Relaxed point defects in CuTaO3 (C2/m)

Each is one defect in a periodic cell, named by the atoms that it adds and removes. Nearby atoms may have rearranged, and its site needn't be the most stable one. Unless it was free, the lattice is the bulk crystal's, which may come from another functional.

One O vacancy (Cu16O47Ta16, charge +2), loosely relaxed in r2SCAN:
79
Lattice="0.0259 -8.5337 -6.7617 -0.0259 -8.5337 6.7617 -9.4973 0 -6.7638" pbc="T T T"
O -8.26 -8.325 -10.398
O -6.111 -7.076 -9.412
O -5.757 -10.01 -9.286
Ta -6.924 -8.688 -8.771
O -8.6 -9.807 -8.438
Cu -2.109 -8.595 -8.164
Cu -6.777 -12.799 -8.118
Cu -6.843 -4.245 -8.125
O -6.694 -8.352 -7.009
Cu -4.649 -11.544 -6.762
Cu -9.494 -9.889 -6.8
O -7.862 -12.709 -6.687
O -3.114 -8.641 -6.668
Cu -4.762 -5.597 -6.736
O -7.749 -4.271 -6.575
Cu -7.526 -8.354 -5.435
Cu -7.422 -16.91 -5.298
O -1.115 -6.99 -5.291
O -5.691 -14.195 -5.154
O -5.631 -11.414 -5.164
O -0.865 -9.828 -5.145
O -5.659 -5.662 -5.09
O -5.595 -2.885 -5.086
Ta -7.141 -12.74 -5.03
Ta -2.522 -8.625 -4.964
Ta -7.122 -4.234 -4.882
O -8.321 -14.114 -4.209
O -8.224 -11.367 -4.177
O -3.513 -10.015 -4.154
O -3.551 -7.227 -4.121
O -8.207 -2.769 -4.098
O -8.27 -5.565 -4.039
O -3.556 -12.854 -3.764
O -8.286 -8.491 -3.768
O -3.426 -4.353 -3.759
Ta -0.111 -6.794 -3.726
Ta -4.778 -14.499 -3.406
Ta -0.06 -10.26 -3.381
Ta -9.499 -6.804 -3.362
Ta -4.546 -2.684 -3.413
Ta -4.819 -11.133 -3.335
Ta -4.758 -6.014 -3.333
O -1.225 -8.494 -3.066
O -6.021 -12.785 -3.001
O -5.903 -4.288 -2.96
O -1.26 -11.465 -2.695
O -1.161 -3.012 -2.694
O -1.265 -14.217 -2.581
O -6.005 -9.885 -2.64
O -6.007 -7.162 -2.581
O -1.026 -5.791 -2.449
Ta -2.391 -12.852 -1.801
Ta -7.138 -8.539 -1.777
Ta -2.237 -4.355 -1.754
O -3.891 -14.205 -1.617
O -3.843 -11.411 -1.631
O -8.605 -9.94 -1.646
O -8.596 -7.137 -1.61
O -3.742 -5.729 -1.62
O -3.704 -2.961 -1.611
Cu -2.041 -8.42 -1.416
O -1.664 -12.769 -0.15
Cu -0.091 -15.694 -0.063
O -6.525 -8.55 -0.073
O -1.612 -4.255 -0.068
Cu -4.747 -11.492 0.014
Cu -0.116 -7.448 0.038
Cu -4.728 -5.624 -0.004
Cu -0.019 -1.285 -0.031
O -2.971 -8.447 0.118
Cu -2.635 -12.83 1.358
Cu -2.654 -4.314 1.404
O -0.893 -9.897 1.602
O -0.988 -7.044 1.694
Ta -2.386 -8.497 1.837
O -3.429 -9.957 2.626
O -3.616 -7.239 2.692
Ta -0.017 -10.258 3.371
O -1.236 -8.561 3.766

One Ta vacancy (Cu16O48Ta15, charge -5), loosely relaxed in r2SCAN:
79
Lattice="0.0259 -8.5337 -6.7617 -0.0259 -8.5337 6.7617 -9.4973 0 -6.7638" pbc="T T T"
O -8.097 -8.692 -10.44
O -5.912 -9.91 -9.468
O -5.831 -7.257 -9.449
Ta -7.167 -8.448 -8.562
O -8.602 -9.89 -8.335
Cu -6.885 -4.453 -8.152
Cu -6.779 -12.606 -8.136
Cu -2.123 -8.737 -8.115
O -8.113 -6.944 -8.041
O -6.359 -8.9 -6.936
Cu -4.725 -11.272 -6.764
Cu -4.736 -5.613 -6.763
Cu -9.41 -9.896 -6.693
Cu -9.304 -7.143 -6.676
O -7.739 -12.517 -6.635
O -3.115 -8.923 -6.592
O -7.812 -4.251 -6.618
O -1.374 -6.946 -5.49
Cu -2.688 -12.622 -5.388
Cu -7.352 -8.727 -5.413
Cu -2.584 -4.461 -5.374
Cu -7.648 -16.219 -5.325
O -0.87 -9.896 -5.189
O -5.679 -2.924 -5.172
O -5.511 -14.153 -5.121
O -5.618 -11.403 -5.097
O -5.711 -5.685 -5.148
Ta -2.311 -8.456 -4.967
Ta -7.194 -12.946 -4.927
Ta -7.236 -4.182 -4.896
O -8.129 -14.462 -4.646
O -8.374 -2.904 -4.16
O -3.564 -9.912 -4.057
O -3.655 -7.264 -4.091
O -8.257 -5.681 -4.089
O -8.272 -11.568 -4.004
O -8.255 -8.598 -3.772
O -3.499 -4.378 -3.778
O -3.48 -12.769 -3.727
Ta -4.689 -14.532 -3.35
Ta -4.747 -11.096 -3.396
Ta 0.011 -9.973 -3.378
Ta -4.811 -5.998 -3.421
Ta -4.753 -2.56 -3.368
O -1.392 -8.7 -3.085
O -6.003 -12.911 -2.992
O -6.018 -4.236 -3.037
O -1.232 -3.026 -2.751
O -1.243 -14.215 -2.671
O -1.119 -11.443 -2.597
O -6.067 -7.158 -2.589
O -5.991 -9.962 -2.483
O -1.364 -5.932 -2.178
Ta -2.265 -12.717 -1.864
Ta -2.301 -4.427 -1.853
Ta -7.134 -8.565 -1.781
O -3.868 -2.866 -1.676
O -3.792 -14.218 -1.618
O -3.818 -11.452 -1.593
O -8.631 -9.975 -1.634
O -8.66 -7.192 -1.631
O -3.984 -5.624 -1.648
Cu -1.846 -7.655 -1.441
Cu -0.199 -15.679 -0.086
O -1.683 -12.789 -0.145
O -1.764 -4.043 -0.134
Cu -0.08 -1.348 -0.065
Cu -4.762 -11.562 -0.002
O -6.729 -8.426 -0.026
O -2.779 -8.419 0.02
Cu -4.767 -5.405 -0.006
O -0.892 -9.978 1.634
O -0.864 -7.192 1.632
Ta -2.388 -8.567 1.777
O -3.538 -9.967 2.465
O -3.461 -7.166 2.589
Ta -0.013 -10.325 3.383
Ta -0.015 -6.867 3.383
O -1.271 -8.601 3.769

One Ta vacancy (Cu16O48Ta15, charge -4, atomic moments summing to 1 μB), loosely relaxed in r2SCAN:
79
Lattice="0.0259 -8.5337 -6.7617 -0.0259 -8.5337 6.7617 -9.4973 0 -6.7638" pbc="T T T"
O -8.081 -8.707 -10.466
O -5.9 -9.914 -9.469
O -5.826 -7.254 -9.461
Ta -7.143 -8.452 -8.569
O -8.6 -9.877 -8.351
Cu -6.88 -4.454 -8.151
Cu -6.78 -12.608 -8.136
Cu -2.132 -8.732 -8.123
O -8.129 -6.966 -8.054
O -6.361 -8.905 -6.934
Cu -4.732 -11.268 -6.767
Cu -4.735 -5.621 -6.762
Cu -9.376 -9.92 -6.693
Cu -9.27 -7.13 -6.654
O -7.729 -12.528 -6.627
O -3.111 -8.915 -6.592
O -7.813 -4.266 -6.618
O -1.364 -6.955 -5.479
Cu -2.688 -12.621 -5.387
Cu -7.349 -8.722 -5.409
Cu -2.586 -4.466 -5.374
Cu -7.682 -16.157 -5.281
O -0.87 -9.877 -5.174
O -5.68 -2.928 -5.172
O -5.531 -14.16 -5.129
O -5.623 -11.406 -5.092
O -5.706 -5.694 -5.14
Ta -2.33 -8.451 -4.96
Ta -7.19 -12.926 -4.915
Ta -7.231 -4.189 -4.9
O -8.136 -14.451 -4.611
O -8.377 -2.913 -4.16
O -3.571 -9.913 -4.055
O -3.659 -7.264 -4.072
O -8.252 -5.687 -4.087
O -8.266 -11.558 -3.998
O -8.245 -8.594 -3.759
O -3.503 -4.383 -3.775
O -3.484 -12.767 -3.73
Ta -4.678 -14.53 -3.363
Ta -4.753 -11.094 -3.385
Ta -9.509 -10.316 -3.383
Ta 0.011 -9.998 -3.38
Ta -4.823 -6 -3.404
Ta -4.744 -2.562 -3.381
O -1.397 -8.706 -3.059
O -5.999 -12.913 -2.993
O -6.014 -4.237 -3.034
O -1.237 -3.013 -2.759
O -1.246 -14.217 -2.674
O -1.117 -11.449 -2.599
O -5.997 -9.959 -2.459
O -6.071 -7.157 -2.544
O -1.359 -5.922 -2.211
Ta -2.27 -12.721 -1.86
Ta -2.304 -4.405 -1.867
Ta -7.147 -8.571 -1.765
O -3.865 -2.873 -1.679
O -3.794 -14.224 -1.625
O -3.818 -11.454 -1.593
O -8.651 -9.968 -1.628
O -8.669 -7.188 -1.622
O -3.961 -5.634 -1.638
Cu -1.817 -7.603 -1.488
Cu -0.234 -15.663 -0.107
O -1.681 -12.797 -0.144
O -1.778 -4.054 -0.144
Cu -0.117 -1.368 -0.069
Cu -4.762 -11.571 -0.002
O -6.806 -8.457 0.02
O -2.705 -8.442 -0.022
Cu -4.77 -5.398 -0.008
O -0.873 -9.971 1.626
O -0.855 -7.187 1.623
Ta -2.376 -8.568 1.764
O -3.529 -9.965 2.443
O -3.459 -7.164 2.548
Ta -0.016 -6.861 3.384
O -1.282 -8.596 3.755

One interstitial O atom (Cu16O49Ta16, charge -2), loosely relaxed in r2SCAN:
81
Lattice="0.0259 -8.5337 -6.7617 -0.0259 -8.5337 6.7617 -9.4973 0 -6.7638" pbc="T T T"
O -8.245 -8.532 -10.555
Ta -9.465 -6.821 -10.215
O -5.995 -7.152 -9.461
O -5.958 -9.915 -9.41
Ta -7.089 -8.529 -8.63
O -8.56 -9.927 -8.401
O -8.586 -7.133 -8.434
Cu -6.794 -12.801 -8.164
Cu -2.09 -8.523 -8.143
Cu -6.845 -4.289 -8.146
O -6.485 -8.481 -6.921
Cu -4.688 -11.486 -6.77
Cu -9.483 -7.228 -6.785
Cu -4.707 -5.579 -6.801
Cu -9.487 -1.238 -6.782
O -7.788 -12.729 -6.668
O -3.078 -8.652 -6.635
O -7.758 -4.356 -6.597
Cu -7.457 -8.469 -5.403
O -5.67 -14.184 -5.2
O -0.896 -7.166 -5.171
O -5.606 -5.655 -5.163
O -5.624 -11.408 -5.144
O -0.881 -9.951 -5.149
O -5.674 -2.883 -5.144
Ta -7.125 -12.747 -4.978
Ta -2.37 -8.581 -4.97
Ta -7.181 -4.346 -4.874
O -8.245 -14.161 -4.184
O -8.263 -11.395 -4.155
O -3.434 -7.145 -4.182
O -3.487 -9.896 -4.076
O -8.178 -5.738 -4.066
O -8.28 -2.933 -4.088
O -3.569 -12.812 -3.797
O -8.33 -8.49 -3.791
O -3.472 -4.234 -3.831
Ta -4.771 -14.488 -3.443
Ta -0.014 -10.265 -3.362
Ta -9.484 -10.165 -3.428
Ta -4.677 -5.974 -3.435
Ta -4.738 -2.554 -3.435
Ta -4.727 -11.104 -3.319
O -6.029 -12.804 -3.028
O -1.197 -8.524 -3.015
O -5.939 -4.289 -3.018
O -6.017 -9.917 -2.67
O -5.892 -7.194 -2.719
O -1.2 -5.612 -2.713
O -1.291 -11.332 -2.597
O -1.209 -2.824 -2.641
Ta -2.207 -13.031 -1.966
Ta -7.122 -8.467 -1.883
Ta -2.304 -4.23 -1.877
O -3.881 -14.21 -1.695
O -8.601 -9.882 -1.654
O -8.471 -7.041 -1.687
O -3.789 -5.649 -1.679
O -3.831 -2.884 -1.667
O -1.283 -14.77 -1.637
O -3.856 -11.519 -1.646
Cu -2.076 -8.535 -1.399
O -1.706 -12.568 -0.255
O -6.475 -8.487 -0.185
O -1.689 -4.278 -0.182
Cu -0.069 -15.664 -0.099
Cu -4.771 -11.521 -0.019
Cu -0.041 -9.891 -0.034
Cu -4.723 -5.563 -0.047
O -3.08 -8.518 0.092
Cu -2.674 -12.661 1.261
Cu -7.461 -8.504 1.324
Cu -2.504 -4.36 1.437
O -0.96 -9.96 1.601
O -0.915 -7.187 1.599
Ta -2.395 -8.51 1.773
O -3.528 -9.886 2.62
O -3.536 -7.15 2.598
O -1.186 -5.058 3.098
Ta -0.217 -6.66 3.476
O -1.266 -8.497 3.73

One interstitial Cu atom (Cu17O48Ta16, charge +1), loosely relaxed in r2SCAN:
81
Lattice="0.0259 -8.5337 -6.7617 -0.0259 -8.5337 6.7617 -9.4973 0 -6.7638" pbc="T T T"
O -8.256 -8.583 -10.529
Ta -9.477 -10.339 -10.129
O -5.978 -9.957 -9.443
O -5.981 -7.187 -9.427
Ta -7.118 -8.577 -8.725
O -8.576 -9.977 -8.394
O -8.581 -7.185 -8.399
Cu -6.83 -12.822 -8.136
Cu -2.007 -8.578 -8.122
Cu -6.822 -4.331 -8.142
O -6.529 -8.589 -6.934
Cu -4.74 -11.466 -6.752
Cu -4.737 -8.579 -6.769
Cu -4.729 -5.702 -6.755
Cu -9.481 -15.791 -6.738
Cu -9.473 -1.379 -6.73
O -7.801 -12.788 -6.624
O -2.949 -8.579 -6.572
O -7.783 -4.357 -6.626
Cu -7.464 -8.59 -5.379
O -5.668 -14.234 -5.136
O -5.649 -11.43 -5.116
O -0.883 -9.986 -5.106
O -0.89 -7.193 -5.111
O -5.637 -5.74 -5.117
O -5.658 -2.941 -5.136
Ta -7.143 -12.822 -4.941
Ta -7.134 -4.345 -4.939
Ta -2.344 -8.596 -4.785
O -8.255 -14.214 -4.123
O -8.251 -11.471 -4.09
O -3.481 -9.985 -4.082
O -3.483 -7.216 -4.057
O -8.244 -5.715 -4.114
O -8.252 -2.967 -4.111
O -3.518 -12.862 -3.754
O -8.286 -8.585 -3.744
O -3.517 -4.31 -3.749
Ta -4.715 -14.551 -3.421
Ta -9.505 -10.289 -3.362
Ta -9.506 -6.883 -3.379
Ta 0.011 -6.832 -3.373
Ta -4.725 -2.62 -3.408
Ta -4.775 -11.151 -3.326
Ta -4.761 -6.019 -3.334
O -5.969 -12.842 -2.993
O -1.208 -8.587 -2.976
O -5.972 -4.326 -2.988
O -1.239 -14.238 -2.645
O -1.238 -11.492 -2.623
O -5.995 -9.941 -2.615
O -6.007 -7.207 -2.625
O -1.238 -5.669 -2.629
O -1.246 -2.921 -2.624
Ta -2.349 -12.884 -1.802
Ta -7.121 -8.574 -1.776
Ta -2.351 -4.292 -1.794
O -3.843 -14.275 -1.629
O -3.826 -11.474 -1.61
O -8.59 -9.979 -1.604
O -8.602 -7.181 -1.613
O -3.83 -5.695 -1.605
O -3.849 -2.897 -1.623
Cu -2.082 -8.585 -1.354
O -1.697 -12.907 -0.116
O -6.419 -8.55 -0.11
O -1.688 -4.278 -0.114
Cu -4.753 -11.556 0.008
Cu -0.003 -9.917 0
Cu -0.015 -7.266 -0.011
Cu -4.769 -5.618 0.006
O -3.088 -8.601 0.131
Cu -2.657 -12.872 1.402
Cu -7.427 -8.56 1.375
Cu -2.653 -4.303 1.4
O -0.911 -9.991 1.636
O -0.921 -7.193 1.627
Ta -2.39 -8.596 1.798
O -3.507 -9.964 2.641
O -3.517 -7.229 2.637
O -1.232 -8.587 3.768

One interstitial Ta atom (Cu16O48Ta17, charge +5), loosely relaxed in r2SCAN:
81
Lattice="0.0259 -8.5337 -6.7617 -0.0259 -8.5337 6.7617 -9.4973 0 -6.7638" pbc="T T T"
O -8.263 -8.572 -10.497
Ta -9.435 -10.273 -10.068
Ta -9.431 -6.874 -10.124
O -5.991 -7.312 -9.422
O -6.059 -9.971 -9.344
Ta -7.125 -8.609 -8.424
O -8.526 -7.181 -8.351
O -8.565 -10.003 -8.312
Cu -2.06 -8.46 -8.173
Cu -6.887 -12.805 -8.12
Cu -6.831 -4.282 -8.093
Cu -4.879 -11.444 -6.771
O -6.284 -8.603 -6.825
Cu -4.694 -5.655 -6.828
Cu -9.485 -9.914 -6.686
O -7.925 -4.194 -6.659
Cu -9.376 -1.128 -6.716
O -7.929 -12.804 -6.64
O -2.908 -8.503 -6.597
Cu -7.393 -8.568 -5.406
O -5.643 -5.646 -5.18
O -5.73 -14.194 -5.127
O -5.724 -11.409 -5.09
O -0.871 -9.973 -5.133
O -0.87 -7.143 -5.087
O -5.625 -2.899 -5.114
Ta -7.222 -12.794 -4.987
Ta -7.126 -4.24 -5.032
Ta -2.404 -8.479 -4.866
O -8.218 -5.685 -4.193
O -8.251 -14.171 -4.065
O -3.484 -9.947 -4.117
O -3.532 -7.143 -4.107
O -8.271 -2.951 -4.098
O -3.482 -12.82 -3.982
O -8.3 -11.444 -4.046
O -8.33 -8.531 -3.817
O -3.447 -4.303 -3.707
Ta -4.776 -11.048 -3.401
Ta -9.336 -6.892 -3.367
Ta -4.832 -5.997 -3.399
Ta -4.975 -14.517 -3.297
Ta -4.854 -2.604 -3.267
O -1.331 -14.018 -3.186
O -1.206 -8.583 -3.002
O -5.996 -4.3 -2.975
O -5.935 -12.84 -2.936
O -6.08 -7.174 -2.697
O -1.219 -11.442 -2.57
O -5.966 -9.894 -2.57
O -1.231 -5.714 -2.523
O -1.251 -2.914 -2.457
Ta -2.434 -4.378 -1.923
O -3.776 -14.28 -1.755
Ta -2.359 -12.793 -1.789
O -3.828 -11.507 -1.658
Ta -7.061 -8.524 -1.733
O -8.581 -9.834 -1.622
O -8.609 -7.03 -1.617
O -3.921 -5.711 -1.608
O -3.871 -2.942 -1.571
Cu -2.084 -8.622 -1.384
O -1.654 -13.023 -0.154
O -6.385 -8.402 -0.075
Cu -0.009 -15.6 0.022
Cu -4.727 -11.549 0.013
Cu 0 -7.275 -0.004
Cu -4.916 -5.649 -0.029
O -2.008 -4.581 0.097
O -2.972 -8.734 0.168
Cu -1.394 -2.981 0.766
Cu -2.647 -12.933 1.373
Cu -7.39 -8.503 1.425
O -1.054 -6.99 1.546
O -0.943 -9.971 1.697
Ta -2.318 -5.447 1.823
Ta -2.465 -8.726 1.891
O -3.498 -6.915 2.367
O -3.653 -9.865 2.753
Ta -0.037 -10.289 3.47
O -1.264 -8.461 3.712

One interstitial Ta atom (Cu16O48Ta17, charge +4, atomic moments summing to 0.7 μB), loosely relaxed in r2SCAN:
81
Lattice="0.0259 -8.5337 -6.7617 -0.0259 -8.5337 6.7617 -9.4973 0 -6.7638" pbc="T T T"
O -8.262 -8.567 -10.487
Ta -9.424 -6.874 -10.136
Ta -9.456 -10.281 -10.047
O -5.983 -7.318 -9.416
O -6.07 -9.971 -9.336
Ta -7.129 -8.593 -8.427
O -8.569 -9.99 -8.307
O -8.536 -7.169 -8.348
Cu -2.04 -8.494 -8.157
Cu -6.874 -12.835 -8.121
Cu -6.829 -4.274 -8.112
Cu -4.868 -11.467 -6.793
O -6.309 -8.572 -6.817
Cu -4.743 -5.641 -6.793
O -7.915 -4.193 -6.664
Cu -9.373 -1.12 -6.73
O -7.901 -12.861 -6.638
O -2.902 -8.536 -6.591
Cu -7.408 -8.533 -5.39
O -5.688 -5.66 -5.164
O -5.708 -14.232 -5.12
O -5.693 -11.433 -5.109
O -0.845 -9.951 -5.122
O -0.876 -7.147 -5.084
O -5.648 -2.908 -5.124
Ta -7.178 -12.82 -4.992
Ta -7.16 -4.253 -5.016
Ta -2.409 -8.49 -4.858
O -8.266 -5.667 -4.168
O -8.239 -14.172 -4.058
O -8.28 -11.444 -4.097
O -3.472 -9.963 -4.118
O -3.548 -7.148 -4.126
O -8.268 -2.929 -4.09
O -3.466 -12.833 -3.964
O -8.336 -8.517 -3.795
O -3.471 -4.292 -3.747
Ta -4.758 -11.085 -3.394
Ta -9.508 -10.272 -3.359
Ta -4.837 -5.998 -3.39
Ta -4.922 -14.552 -3.301
Ta -9.411 -6.851 -3.315
Ta -4.875 -2.599 -3.289
O -1.384 -14.144 -3.009
O -5.923 -12.849 -2.955
O -1.216 -8.585 -2.984
O -6.003 -4.303 -2.98
O -6.076 -7.179 -2.687
O -1.216 -11.469 -2.565
O -5.966 -9.911 -2.603
O -1.231 -5.704 -2.568
O -1.248 -2.898 -2.532
Ta -2.421 -4.343 -1.991
Ta -2.35 -12.851 -1.785
Ta -7.08 -8.551 -1.771
O -3.834 -14.254 -1.684
O -3.816 -11.509 -1.66
O -8.594 -9.866 -1.641
O -8.601 -7.047 -1.6
O -3.905 -5.699 -1.644
O -3.876 -2.935 -1.604
Cu -2.092 -8.573 -1.359
O -1.629 -13.065 -0.15
O -6.432 -8.464 -0.096
Cu -0.011 -15.599 0.03
Cu -4.731 -11.554 0.006
Cu -0.001 -7.225 0.006
Cu -4.788 -5.67 0.02
O -1.979 -4.504 -0.014
Cu -0.007 -9.866 0.066
O -2.989 -8.636 0.195
Cu -1.322 -2.982 0.791
Cu -2.653 -12.93 1.352
Cu -7.395 -8.515 1.43
O -1.059 -6.943 1.552
O -0.958 -9.923 1.677
Ta -2.319 -5.372 1.696
Ta -2.495 -8.662 1.929
O -3.446 -6.946 2.54
O -3.67 -9.866 2.734
O -1.257 -8.484 3.72

O in place of one Cu atom (Cu15O49Ta16, charge -1), loosely relaxed in r2SCAN:
80
Lattice="0.0259 -8.5337 -6.7617 -0.0259 -8.5337 6.7617 -9.4973 0 -6.7638" pbc="T T T"
O -8.323 -8.533 -10.368
Ta -9.448 -10.195 -10.104
Ta -9.455 -6.871 -10.109
O -5.967 -9.906 -9.391
O -5.972 -7.141 -9.38
Ta -7.103 -8.529 -8.594
O -8.553 -9.969 -8.312
O -8.561 -7.094 -8.316
Cu -6.814 -12.82 -8.14
Cu -1.99 -8.534 -8.083
Cu -6.811 -4.241 -8.14
O -6.439 -8.531 -6.901
Cu -4.736 -11.489 -6.768
Cu -4.73 -5.581 -6.767
Cu -9.384 -15.774 -6.709
Cu -9.375 -1.293 -6.704
O -7.76 -12.853 -6.612
O -3.059 -8.537 -6.633
O -7.752 -4.208 -6.61
Cu -7.412 -8.535 -5.404
O -5.63 -14.178 -5.119
O -5.667 -11.408 -5.147
O -0.875 -9.944 -5.098
O -0.885 -7.128 -5.1
O -5.659 -5.662 -5.146
O -5.63 -2.892 -5.119
Ta -2.314 -8.541 -4.978
Ta -7.158 -12.818 -4.905
Ta -7.157 -4.254 -4.901
O -8.274 -5.668 -4.152
O -8.259 -14.176 -4.072
O -8.278 -11.418 -4.136
O -3.467 -9.908 -4.147
O -3.473 -7.18 -4.141
O -8.263 -2.906 -4.061
O -3.503 -12.796 -3.768
O -8.298 -8.534 -3.803
O -3.502 -4.27 -3.767
Ta -4.746 -14.514 -3.365
Ta -4.698 -11.102 -3.442
Ta -4.687 -5.965 -3.445
Ta -4.753 -2.553 -3.363
O -5.968 -12.799 -3
O -1.263 -8.535 -2.958
O -5.968 -4.267 -2.999
O -1.252 -14.114 -2.661
O -5.947 -9.918 -2.692
O -5.956 -7.123 -2.683
O -1.247 -11.369 -2.587
O -1.244 -5.683 -2.601
O -1.255 -2.938 -2.644
Ta -7.124 -8.525 -2.061
Ta -2.345 -12.743 -1.794
Ta -2.346 -4.323 -1.791
O -8.588 -9.934 -1.673
O -8.597 -7.126 -1.677
O -3.822 -14.172 -1.624
O -3.85 -11.389 -1.632
O -3.846 -5.68 -1.629
O -3.827 -2.897 -1.623
Cu -2.135 -8.537 -1.345
O -6.764 -8.52 -0.238
O -1.66 -12.776 -0.118
O -1.658 -4.303 -0.116
Cu -4.762 -11.485 0.001
Cu -0.011 -9.866 0.041
Cu -0.02 -7.202 0.035
Cu -4.763 -5.584 0.002
O -3.137 -8.544 0.153
O -7.806 -8.52 0.747
Cu -2.654 -12.799 1.378
Cu -2.653 -4.276 1.378
O -0.956 -9.936 1.649
O -0.963 -7.138 1.644
Ta -2.421 -8.539 1.818
O -3.514 -9.912 2.675
O -3.522 -7.171 2.676
Ta -0.047 -10.272 3.422
Ta -0.055 -6.797 3.415
O -1.226 -8.534 3.786

O in place of one Cu atom (Cu15O49Ta16, charge -3), loosely relaxed in r2SCAN:
80
Lattice="0.0259 -8.5337 -6.7617 -0.0259 -8.5337 6.7617 -9.4973 0 -6.7638" pbc="T T T"
O -8.235 -8.543 -10.505
Ta -9.234 -10.316 -10.331
Ta -9.426 -6.916 -10.193
O -8.22 -11.887 -9.898
O -5.927 -9.879 -9.368
O -5.962 -7.135 -9.425
Ta -7.111 -8.524 -8.59
O -8.572 -9.844 -8.374
O -8.525 -7.052 -8.404
Cu -6.983 -12.626 -8.241
Cu -2.043 -8.538 -8.118
Cu -6.809 -4.381 -8.051
O -6.426 -8.482 -6.901
Cu -4.738 -11.479 -6.755
Cu -9.433 -7.113 -6.762
Cu -4.717 -5.5 -6.788
O -7.808 -12.711 -6.625
O -3.034 -8.55 -6.607
O -7.8 -4.525 -6.552
Cu -7.425 -8.475 -5.408
O -0.89 -7.155 -5.164
O -5.629 -5.515 -5.161
O -8.273 -2.303 -5.244
O -5.637 -14.113 -5.134
O -5.68 -11.362 -5.119
O -1.036 -9.985 -5.133
O -5.607 -2.82 -5.097
Ta -7.159 -12.783 -4.945
Ta -2.39 -8.555 -4.903
Ta -7.281 -3.965 -4.863
O -8.262 -14.19 -4.188
O -8.203 -5.65 -4.167
O -8.261 -11.407 -4.082
O -3.607 -9.826 -4.062
O -3.479 -7.098 -4.144
O -3.536 -12.726 -3.778
O -8.313 -8.499 -3.803
O -3.444 -4.234 -3.781
Ta -4.793 -5.933 -3.473
Ta -4.75 -14.473 -3.356
Ta -9.45 -6.769 -3.443
Ta -4.826 -11.043 -3.332
Ta -9.496 -10.198 -3.347
Ta -4.711 -2.545 -3.338
O -6.01 -12.786 -2.96
O -1.178 -8.547 -3.034
O -5.901 -4.221 -2.998
O -1.208 -14.111 -2.717
O -1.259 -11.29 -2.746
O -6.012 -7.135 -2.714
O -1.19 -5.689 -2.662
O -6.05 -9.883 -2.569
O -1.214 -2.882 -2.628
Ta -2.278 -12.666 -1.966
Ta -2.32 -4.337 -1.891
O -3.813 -14.138 -1.66
Ta -7.108 -8.437 -1.72
O -3.863 -5.635 -1.668
O -3.864 -11.368 -1.628
O -8.596 -9.853 -1.614
O -8.618 -7.071 -1.636
O -3.798 -2.868 -1.611
Cu -2.027 -8.563 -1.411
O -1.737 -12.676 -0.226
O -1.75 -4.335 -0.164
Cu -0.09 -15.752 -0.066
O -6.427 -8.338 -0.115
Cu -4.776 -11.442 0.009
Cu -0.011 -9.796 -0.007
Cu -4.807 -5.558 -0.044
Cu 0 -1.38 0.024
O -2.959 -8.547 0.128
Cu -2.645 -12.742 1.327
Cu -2.7 -4.228 1.357
O -0.9 -9.901 1.644
O -0.92 -7.099 1.605
Ta -2.395 -8.502 1.851
O -3.527 -7.108 2.613
O -3.492 -9.885 2.656
O -1.253 -8.503 3.761

O in place of one Cu atom (Cu15O49Ta16, charge -2, atomic moments summing to 1 μB), loosely relaxed in r2SCAN:
80
Lattice="0.0259 -8.5337 -6.7617 -0.0259 -8.5337 6.7617 -9.4973 0 -6.7638" pbc="T T T"
O -8.247 -8.552 -10.514
Ta -9.266 -10.292 -10.318
Ta -9.423 -6.901 -10.203
O -8.133 -11.819 -9.907
O -5.926 -9.884 -9.36
O -5.961 -7.131 -9.425
Ta -7.109 -8.521 -8.596
O -8.586 -9.839 -8.373
O -8.533 -7.054 -8.414
Cu -7.149 -12.534 -8.346
Cu -2.062 -8.518 -8.138
Cu -6.799 -4.393 -8.087
O -6.452 -8.489 -6.9
Cu -9.434 -7.123 -6.767
Cu -4.72 -5.498 -6.776
Cu -4.709 -11.458 -6.749
Cu -9.421 -1.475 -6.684
O -7.792 -12.699 -6.648
O -2.998 -8.528 -6.608
O -7.766 -4.534 -6.58
Cu -7.426 -8.488 -5.392
O -8.387 -2.397 -5.253
O -0.89 -7.153 -5.167
O -5.629 -14.124 -5.148
O -5.675 -11.37 -5.136
O -1.03 -9.941 -5.141
O -5.637 -5.521 -5.144
O -5.633 -2.82 -5.1
Ta -7.144 -12.79 -4.962
Ta -2.417 -8.534 -4.88
Ta -7.258 -4.023 -4.884
O -8.25 -14.197 -4.208
O -8.255 -11.425 -4.088
O -3.611 -9.839 -4.083
O -3.482 -7.074 -4.138
O -8.205 -5.641 -4.141
O -3.53 -12.731 -3.779
O -8.306 -8.509 -3.781
O -3.451 -4.222 -3.776
Ta -4.743 -14.478 -3.36
Ta -9.48 -10.204 -3.368
Ta -9.46 -6.778 -3.425
Ta -4.799 -5.926 -3.437
Ta -4.828 -11.053 -3.334
Ta -4.708 -2.536 -3.35
O -6.004 -12.786 -2.986
O -1.192 -8.543 -3.04
O -5.899 -4.226 -2.984
O -1.207 -14.118 -2.7
O -1.243 -11.305 -2.745
O -6.007 -7.128 -2.669
O -1.185 -5.669 -2.678
O -6.049 -9.887 -2.576
O -1.21 -2.852 -2.61
Ta -2.288 -12.674 -1.952
Ta -2.308 -4.318 -1.896
O -3.817 -14.135 -1.656
Ta -7.105 -8.454 -1.707
O -3.851 -5.625 -1.657
O -3.863 -11.365 -1.632
O -8.601 -9.87 -1.597
O -8.619 -7.085 -1.621
O -3.806 -2.861 -1.615
Cu -2.034 -8.546 -1.413
O -1.739 -12.681 -0.218
O -1.745 -4.323 -0.167
Cu -0.086 -15.725 -0.055
O -6.458 -8.4 -0.088
Cu -4.778 -11.431 0.009
Cu -0.018 -9.798 -0.005
Cu -4.744 -5.579 -0.015
O -2.969 -8.524 0.124
Cu -2.653 -12.738 1.332
Cu -2.692 -4.234 1.357
O -0.901 -9.906 1.646
O -0.904 -7.106 1.612
Ta -2.391 -8.498 1.84
O -3.493 -9.878 2.649
O -3.514 -7.11 2.621
O -1.245 -8.502 3.766
